Relaxed structures: Im-3m Nb(110) on P63mc MgTe(10-10)

13 cells of Nb(110) on 3 of MgTe(10-10), with [1-1-5] along [1-21-3]; the film is strained by +1.9% and +0.0% in the plane and −1.2% along its normal. The learned potential PET-MAD placed the film on the substrate, for up to three pairs of terminations. DFT then relaxed up to 6 Å on each side of the interface, with the rest of the substrate held and the rest of the film rigid, and the same atoms of each slab alone.

The interface (Mg30Nb65Te30), relaxed in r2SCAN+rVV10:
125
Lattice="4.5544 7.4361 0 -9.1088 7.4361 0 0 0 43.2" pbc="T T F"
Te -4.556 4.424 7.276
Te -0.002 4.424 7.276
Te -4.556 11.861 7.276
Mg -4.553 6.939 8.136
Mg 0.001 6.939 8.136
Mg -4.553 14.375 8.136
Mg -2.278 3.749 8.699
Mg 2.276 3.749 8.699
Mg -2.278 11.185 8.699
Te -6.829 8.317 8.833
Te -2.275 8.317 8.833
Te 2.28 8.317 8.833
Te -2.277 4.636 11.403
Te 2.277 4.636 11.403
Te -2.277 12.072 11.403
Mg -6.833 7.42 11.495
Mg -2.279 7.42 11.495
Mg 2.276 7.42 11.495
Te 0 0.947 12.748
Mg -4.554 3.738 12.748
Mg 0 3.738 12.748
Te -4.554 8.383 12.748
Te 0 8.383 12.748
Mg -4.554 11.174 12.748
Mg 0 0.02 15.378
Te -4.554 4.665 15.378
Te 0 4.665 15.378
Mg -4.554 7.456 15.378
Mg 0 7.456 15.378
Te -4.554 12.101 15.378
Mg -2.277 3.738 16.692
Mg 2.277 3.738 16.692
Te -6.832 8.383 16.692
Te -2.277 8.383 16.692
Te 2.277 8.383 16.692
Mg -2.277 11.174 16.692
Te -2.277 4.665 19.322
Te 2.277 4.665 19.322
Mg -6.832 7.456 19.322
Mg -2.277 7.456 19.322
Mg 2.277 7.456 19.322
Te -2.277 12.101 19.322
Mg -0.006 11.03 20.439
Mg 0.006 3.55 20.456
Mg -4.558 11.202 20.606
Te -0.02 8.271 20.714
Te -4.559 8.401 20.674
Te 0.008 0.836 20.835
Te -4.364 4.643 22.976
Te -0.034 4.419 23.097
Te -4.234 12.483 23.068
Mg -0.409 7.127 23.266
Mg -4.664 7.347 23.27
Mg -8.781 7.704 24.066
Mg 2.44 4.789 24.365
Mg -2.05 11.433 24.434
Mg -2.329 3.528 24.481
Te 1.964 7.937 24.622
Te -2.462 8.516 24.569
Te -6.313 9.233 24.646
Nb -4.375 4.914 26.812
Nb -4.649 7.708 26.75
Nb -1.181 1.518 26.914
Nb 1.242 3.683 26.879
Nb 0.901 6.506 26.937
Nb -1.814 7.045 26.927
Nb -7.579 8.254 26.94
Nb 0.563 9.527 26.858
Nb -5.046 10.696 26.852
Nb -5.388 13.495 26.862
Nb -2.239 10.098 26.984
Nb -2.632 12.946 26.981
Nb -1.487 4.322 27.096
Nb 2.494 4.863 29.137
Nb 2.133 7.764 29.148
Nb -0.66 8.331 29.135
Nb -3.483 8.878 29.115
Nb -6.241 9.447 29.148
Nb 0.064 2.595 29.218
Nb -2.801 3.185 29.162
Nb -0.288 5.461 29.249
Nb -3.129 6.027 29.159
Nb -5.92 6.61 29.153
Nb -8.752 7.156 29.214
Nb -1.016 11.223 29.174
Nb -3.821 11.753 29.177
Nb -1.193 1.456 31.439
Nb 1.259 3.744 31.439
Nb -1.543 4.316 31.439
Nb -4.346 4.888 31.439
Nb 0.909 6.604 31.439
Nb -1.894 7.176 31.439
Nb -4.696 7.748 31.439
Nb -7.499 8.32 31.439
Nb 0.559 9.464 31.439
Nb -2.244 10.036 31.439
Nb -5.047 10.608 31.439
Nb -2.594 12.896 31.439
Nb -5.397 13.468 31.439
Nb 0.03 2.599 33.764
Nb -2.772 3.171 33.764
Nb 2.483 4.887 33.764
Nb -0.32 5.459 33.764
Nb -3.123 6.031 33.764
Nb -5.925 6.603 33.764
Nb -8.728 7.175 33.764
Nb 2.132 7.747 33.764
Nb -0.67 8.319 33.764
Nb -3.473 8.891 33.764
Nb -6.276 9.463 33.764
Nb -1.021 11.179 33.764
Nb -3.823 11.751 33.764
Nb -1.198 1.451 35.965
Nb 1.255 3.739 35.965
Nb -1.548 4.311 35.965
Nb -4.351 4.883 35.965
Nb 0.904 6.599 35.965
Nb -1.898 7.171 35.965
Nb -4.701 7.743 35.965
Nb -7.504 8.315 35.965
Nb 0.554 9.459 35.965
Nb -2.249 10.031 35.965
Nb -5.051 10.603 35.965
Nb -2.599 12.891 35.965
Nb -5.402 13.463 35.965

The strained slab of Im-3m Nb(110) alone (Nb65), relaxed in r2SCAN+rVV10:
65
Lattice="4.5544 7.4361 0 -9.1088 7.4361 0 0 0 22.4" pbc="T T F"
Nb -1.199 1.466 6.709
Nb 1.254 3.753 6.709
Nb -1.549 4.325 6.709
Nb -4.35 4.898 6.709
Nb 0.906 6.611 6.709
Nb -1.897 7.184 6.709
Nb -4.701 7.758 6.709
Nb -7.504 8.33 6.709
Nb 0.554 9.473 6.709
Nb -2.247 10.045 6.709
Nb -5.05 10.617 6.709
Nb -2.599 12.905 6.709
Nb -5.402 13.476 6.708
Nb 0.031 2.611 8.904
Nb -2.771 3.183 8.904
Nb 2.484 4.898 8.904
Nb -0.318 5.471 8.904
Nb -3.121 6.043 8.903
Nb -5.924 6.616 8.903
Nb -8.727 7.187 8.903
Nb 2.134 7.758 8.904
Nb -0.669 8.331 8.903
Nb -3.471 8.903 8.903
Nb -6.274 9.475 8.903
Nb -1.019 11.191 8.903
Nb -3.822 11.763 8.903
Nb -1.192 1.469 11.201
Nb 1.26 3.757 11.201
Nb -1.542 4.329 11.201
Nb -4.345 4.901 11.201
Nb 0.91 6.617 11.201
Nb -1.893 7.189 11.201
Nb -4.695 7.761 11.201
Nb -7.498 8.333 11.201
Nb 0.559 9.477 11.201
Nb -2.243 10.05 11.201
Nb -5.046 10.621 11.201
Nb -2.593 12.909 11.201
Nb -5.396 13.482 11.201
Nb 0.031 2.612 13.525
Nb -2.772 3.184 13.525
Nb 2.483 4.901 13.525
Nb -0.319 5.473 13.525
Nb -3.122 6.045 13.525
Nb -5.925 6.617 13.525
Nb -8.727 7.189 13.525
Nb 2.133 7.761 13.525
Nb -0.669 8.333 13.525
Nb -3.472 8.905 13.525
Nb -6.275 9.477 13.525
Nb -1.02 11.193 13.525
Nb -3.823 11.765 13.525
Nb -1.197 1.465 15.727
Nb 1.255 3.753 15.727
Nb -1.547 4.325 15.727
Nb -4.35 4.897 15.727
Nb 0.905 6.613 15.727
Nb -1.898 7.185 15.727
Nb -4.7 7.757 15.727
Nb -7.503 8.329 15.727
Nb 0.555 9.473 15.727
Nb -2.248 10.045 15.727
Nb -5.051 10.617 15.727
Nb -2.598 12.905 15.727
Nb -5.401 13.477 15.727
